Relaxed structures from a DFT study of Zr-Si divacancy in Zr2Si (I4/mcm)

They can include metastable forms and reference structures, such as a clean host or a free molecule. Learned potentials proposed many of the starting structures, and made any amorphous part.

A periodic cell (Si31Zr63), relaxed in r2SCAN:
94
Lattice="0 13.2574 0 -13.2574 0 0 -6.6287 6.6287 10.5964" pbc="T T T"
Zr -12.21 4.366 0.004
Zr -8.896 5.58 0
Zr -2.275 5.56 0.003
Zr -10.989 7.677 0.004
Zr -4.363 7.684 0.002
Zr -7.671 8.911 0
Zr -1.058 8.911 0.004
Zr -12.22 10.997 0
Zr -2.35 12.293 0.002
Si -9.936 3.305 1.324
Si -3.322 3.274 1.31
Si -13.264 6.633 1.325
Si -6.631 6.631 1.327
Si -9.939 9.956 1.323
Si -3.326 9.98 1.311
Si -13.281 13.256 1.311
Zr -5.56 2.209 2.65
Zr -12.211 2.264 2.646
Zr -7.643 4.321 2.634
Zr -14.304 4.357 2.643
Zr -10.988 5.584 2.641
Zr -4.356 5.574 2.638
Zr -8.9 7.678 2.643
Zr -2.273 7.685 2.642
Zr -12.217 8.906 2.646
Zr -5.593 8.917 2.641
Zr -14.316 11 2.642
Zr -10.981 12.225 2.645
Zr -7.68 11.018 2.661
Zr -4.394 12.193 2.716
Zr -8.878 14.298 2.658
Zr -2.271 14.284 2.694
Si -9.939 3.312 3.962
Si -3.316 3.316 3.966
Si -13.262 6.629 3.96
Si -6.627 6.627 3.96
Si -9.942 9.949 3.97
Si -3.313 9.947 3.974
Si -13.256 13.253 3.977
Si -6.645 13.259 4.017
Zr -12.213 4.365 5.296
Zr -5.58 4.35 5.276
Zr -15.528 5.583 5.287
Zr -8.893 5.579 5.29
Zr -10.99 7.674 5.309
Zr -4.359 7.676 5.294
Zr -14.295 8.895 5.301
Zr -7.677 8.898 5.292
Zr -12.208 10.985 5.309
Zr -5.576 10.99 5.303
Zr -15.524 12.206 5.298
Zr -8.903 12.212 5.308
Zr -10.987 14.307 5.294
Zr -4.36 14.304 5.282
Zr -14.308 15.523 5.293
Zr -7.673 15.532 5.301
Si -13.269 6.625 6.641
Si -6.625 6.624 6.612
Si -16.567 9.944 6.63
Si -9.939 9.95 6.62
Si -13.256 13.256 6.63
Si -6.63 13.261 6.61
Si -16.576 16.574 6.621
Si -9.944 16.574 6.618
Zr -10.978 5.576 7.894
Zr -15.53 7.674 7.949
Zr -8.875 7.676 7.894
Zr -5.581 8.893 7.946
Zr -14.307 17.607 7.944
Zr -17.619 5.582 7.952
Zr -12.179 8.871 7.97
Zr -14.288 10.97 7.964
Zr -7.668 10.989 7.954
Zr -17.618 12.217 7.957
Zr -10.983 12.21 7.952
Zr -15.53 14.305 7.951
Zr -8.9 14.31 7.959
Zr -12.206 15.531 7.955
Zr -5.594 15.533 7.957
Zr -7.687 17.631 7.952
Si -13.235 6.624 9.227
Si -6.649 6.628 9.284
Si -16.574 9.943 9.276
Si -9.943 9.915 9.283
Si -13.259 13.264 9.27
Si -6.634 13.261 9.281
Si -16.576 16.576 9.277
Si -9.948 16.603 9.294
Zr -17.617 7.668 10.595
Zr -14.327 8.863 10.585
Zr -7.666 8.905 10.591
Zr -12.218 11.003 10.592
Zr -12.224 17.645 10.582
Zr -15.503 18.841 10.579

A periodic cell (Si31Zr63), relaxed in r2SCAN:
94
Lattice="0 13.2574 0 -13.2574 0 0 -6.6287 6.6287 10.5964" pbc="T T T"
Si -9.922 3.291 1.312
Si -13.254 6.634 1.316
Si -6.635 6.62 1.317
Si -9.943 9.948 1.327
Si -3.336 9.966 1.309
Si -13.266 13.25 1.311
Si -3.28 3.371 1.352
Zr -5.547 2.194 2.603
Zr -12.206 2.26 2.644
Zr -7.648 4.318 2.629
Zr -14.286 4.366 2.646
Zr -10.986 5.577 2.638
Zr -4.371 5.581 2.645
Zr -8.901 7.672 2.647
Zr -2.272 7.684 2.642
Zr -12.218 8.899 2.645
Zr -5.6 8.915 2.633
Zr -14.32 10.996 2.639
Zr -10.987 12.216 2.646
Zr -4.406 12.224 2.632
Zr -2.295 14.299 2.605
Zr -7.683 11.026 2.654
Zr -8.868 14.294 2.654
Si -9.937 3.311 3.962
Si -3.317 3.305 3.954
Si -13.253 6.634 3.989
Si -6.638 6.623 3.968
Si -9.947 9.944 3.966
Si -3.332 9.958 3.955
Si -13.274 13.261 3.967
Si -6.632 13.259 4.017
Zr -12.21 4.356 5.286
Zr -5.584 4.35 5.279
Zr -15.535 5.581 5.282
Zr -8.905 5.577 5.31
Zr -10.983 7.673 5.308
Zr -4.364 7.679 5.298
Zr -14.304 8.906 5.287
Zr -7.687 8.896 5.294
Zr -12.213 10.979 5.316
Zr -5.582 10.984 5.308
Zr -15.534 12.206 5.284
Zr -8.906 12.209 5.312
Zr -10.993 14.308 5.296
Zr -4.354 14.302 5.286
Zr -14.315 15.525 5.3
Zr -7.676 15.535 5.307
Si -13.261 6.63 6.577
Si -6.646 6.632 6.627
Si -16.565 9.94 6.632
Si -9.945 9.934 6.64
Si -13.267 13.252 6.626
Si -6.624 13.262 6.605
Si -16.576 16.572 6.628
Si -9.961 16.587 6.639
Zr -17.615 5.587 7.948
Zr -15.496 7.665 7.94
Zr -7.657 10.994 7.948
Zr -11 12.21 7.949
Zr -15.529 14.3 7.947
Zr -5.589 15.528 7.949
Zr -14.312 17.654 7.941
Zr -11.035 5.596 7.963
Zr -8.924 7.67 7.99
Zr -12.176 8.823 7.99
Zr -5.577 8.889 7.95
Zr -14.277 10.947 7.965
Zr -17.615 12.206 7.956
Zr -8.9 14.313 7.952
Zr -12.229 15.544 7.961
Zr -7.691 17.625 7.955
Si -9.909 10 9.242
Si -6.638 6.622 9.283
Si -16.551 9.92 9.282
Si -13.264 13.249 9.277
Si -6.625 13.263 9.278
Si -16.571 16.576 9.267
Si -9.964 16.594 9.285
Zr -17.605 7.65 10.595
Si -10.668 7.834 10.595
Zr -14.295 8.808 10.595
Zr -7.687 8.897 10.595
Zr -12.215 10.946 10.595
Zr -18.826 10.992 10.595
Zr -15.523 12.196 10.595
Zr -8.895 12.209 10.595
Zr -17.613 14.304 10.595
Zr -11.002 14.312 10.595
Zr -14.298 15.545 10.595
Zr -7.691 15.533 10.595
Zr -18.846 17.615 10.595
Zr -12.225 17.64 10.595
Zr -15.547 18.824 10.595
Zr -8.936 18.868 10.595

A periodic cell (Si31Zr63), relaxed in r2SCAN:
94
Lattice="0 13.2574 0 -13.2574 0 0 -6.6287 6.6287 10.5964" pbc="T T T"
Si -9.93 3.323 1.316
Si -13.258 6.631 1.326
Si -6.601 6.611 1.31
Si -9.944 9.942 1.315
Si -3.303 9.955 1.31
Si -13.275 13.281 1.308
Si -6.682 13.225 1.351
Zr -5.505 2.236 2.603
Zr -12.225 2.288 2.631
Zr -7.628 4.336 2.628
Zr -10.981 5.589 2.646
Zr -8.887 7.675 2.637
Zr -2.269 7.675 2.644
Zr -12.209 8.906 2.643
Zr -5.571 8.894 2.643
Zr -14.306 11.008 2.638
Zr -7.676 10.974 2.645
Zr -10.994 12.217 2.641
Zr -4.351 12.241 2.603
Zr -8.891 14.317 2.644
Zr -2.277 14.352 2.63
Zr -14.335 4.372 2.652
Zr -4.346 5.556 2.653
Si -9.933 3.326 3.967
Si -3.311 3.321 4.015
Si -13.254 6.635 3.965
Si -6.621 6.625 3.961
Si -9.944 9.941 3.988
Si -3.313 9.963 3.966
Si -13.268 13.278 3.954
Si -6.615 13.262 3.952
Zr -12.207 4.375 5.293
Zr -5.588 4.364 5.305
Zr -15.519 5.595 5.311
Zr -8.887 5.593 5.309
Zr -10.983 7.671 5.307
Zr -4.36 7.681 5.295
Zr -14.289 8.901 5.315
Zr -7.666 8.898 5.285
Zr -12.216 10.993 5.287
Zr -5.578 11.004 5.299
Zr -15.516 12.222 5.283
Zr -8.891 12.223 5.281
Zr -10.989 14.31 5.297
Zr -4.355 14.3 5.284
Zr -14.295 15.527 5.307
Zr -7.66 15.53 5.277
Si -13.244 6.633 6.639
Si -6.64 6.649 6.638
Si -9.94 9.949 6.576
Si -16.562 9.955 6.625
Si -13.25 13.254 6.631
Si -6.625 13.264 6.627
Si -16.572 16.57 6.603
Si -9.942 16.591 6.626
Zr -15.52 7.688 7.947
Zr -7.707 11.001 7.939
Zr -17.61 12.218 7.946
Zr -10.975 12.185 7.938
Zr -8.897 14.304 7.947
Zr -12.199 15.523 7.949
Zr -5.581 15.535 7.948
Zr -14.305 17.603 7.946
Zr -17.623 5.588 7.95
Zr -10.98 5.612 7.988
Zr -8.905 7.723 7.961
Zr -12.134 8.865 7.988
Zr -5.597 8.917 7.96
Zr -14.257 10.965 7.964
Zr -15.516 14.303 7.955
Zr -7.678 17.637 7.954
Si -13.31 6.597 9.241
Si -6.647 6.652 9.284
Si -16.559 9.952 9.275
Si -13.23 13.239 9.281
Si -6.629 13.26 9.266
Si -16.573 16.571 9.277
Si -9.932 16.584 9.282
Si -11.142 7.359 10.594
Zr -17.622 7.69 10.594
Zr -14.256 8.903 10.594
Zr -7.69 8.914 10.594
Zr -18.855 10.987 10.594
Zr -12.119 10.983 10.594
Zr -15.506 12.211 10.594
Zr -8.877 12.236 10.594
Zr -17.614 14.301 10.594
Zr -10.96 14.294 10.594
Zr -14.302 15.514 10.594
Zr -7.667 15.534 10.594
Zr -18.843 17.636 10.594
Zr -12.207 17.633 10.594
Zr -15.519 18.841 10.594
Zr -8.92 18.882 10.594

A periodic cell (Si31Zr63), relaxed in r2SCAN:
94
Lattice="0 13.2574 0 -13.2574 0 0 -6.6287 6.6287 10.5964" pbc="T T T"
Zr -1.106 2.289 0.018
Zr -12.218 4.368 0
Zr -2.261 5.591 0.013
Si -4.07 1.254 0.201
Si -9.925 3.302 1.308
Si -13.261 6.645 1.32
Si -6.626 6.62 1.301
Si -9.945 9.958 1.311
Si -3.34 9.987 1.301
Si -13.278 13.271 1.303
Si -3.275 3.37 1.397
Zr -5.565 2.221 2.643
Zr -12.214 2.272 2.633
Zr -7.646 4.334 2.621
Zr -10.989 5.584 2.635
Zr -4.373 5.594 2.645
Zr -8.904 7.68 2.628
Zr -2.279 7.699 2.636
Zr -12.218 8.917 2.635
Zr -5.605 8.926 2.63
Zr -14.325 11.012 2.632
Zr -7.686 11.03 2.643
Zr -10.987 12.229 2.636
Zr -4.413 12.257 2.607
Zr -14.287 4.376 2.653
Zr -8.876 14.302 2.658
Zr -2.285 14.306 2.652
Si -3.34 9.979 3.95
Si -9.94 3.32 3.96
Si -3.32 3.321 3.953
Si -13.264 6.646 3.957
Si -6.643 6.636 3.958
Si -9.949 9.95 3.977
Si -13.268 13.269 3.966
Si -6.633 13.266 4.006
Zr -12.217 4.374 5.288
Zr -5.595 4.364 5.284
Zr -15.544 5.596 5.285
Zr -8.905 5.595 5.299
Zr -10.998 7.676 5.303
Zr -4.379 7.695 5.288
Zr -14.306 8.909 5.298
Zr -7.683 8.908 5.272
Zr -12.223 10.989 5.288
Zr -5.589 11.002 5.31
Zr -15.535 12.218 5.284
Zr -8.904 12.221 5.293
Zr -10.995 14.312 5.293
Zr -4.36 14.309 5.291
Zr -14.314 15.53 5.298
Zr -7.679 15.541 5.301
Si -13.28 6.632 6.636
Si -6.66 6.654 6.625
Si -9.946 9.949 6.583
Si -16.575 9.959 6.624
Si -13.261 13.252 6.626
Si -6.633 13.267 6.607
Si -16.591 16.577 6.621
Si -9.957 16.588 6.622
Zr -17.643 5.592 7.944
Zr -10.988 5.608 7.93
Zr -15.548 7.679 7.933
Zr -5.609 8.922 7.946
Zr -7.706 11.006 7.937
Zr -10.984 12.196 7.924
Zr -15.526 14.304 7.947
Zr -8.913 14.306 7.947
Zr -14.329 17.602 7.922
Zr -8.925 7.727 7.965
Zr -12.142 8.852 7.979
Zr -14.267 10.952 7.961
Zr -17.621 12.219 7.955
Zr -12.213 15.529 7.952
Zr -5.602 15.536 7.952
Zr -7.696 17.643 7.95
Si -13.314 6.591 9.17
Si -6.663 6.658 9.282
Si -16.561 9.94 9.279
Si -13.243 13.237 9.273
Si -6.64 13.263 9.273
Si -16.587 16.577 9.265
Si -9.955 16.601 9.282
Zr -17.624 7.676 10.589
Zr -14.267 8.83 10.593
Zr -12.144 10.941 10.59
Zr -15.522 12.208 10.589
Zr -17.622 14.309 10.591
Zr -10.988 14.311 10.588
Zr -14.306 15.534 10.581
Zr -7.691 15.543 10.595
Zr -18.855 17.635 10.585
Zr -12.239 17.663 10.558
Zr -15.528 18.839 10.564
Zr -8.95 18.907 10.59
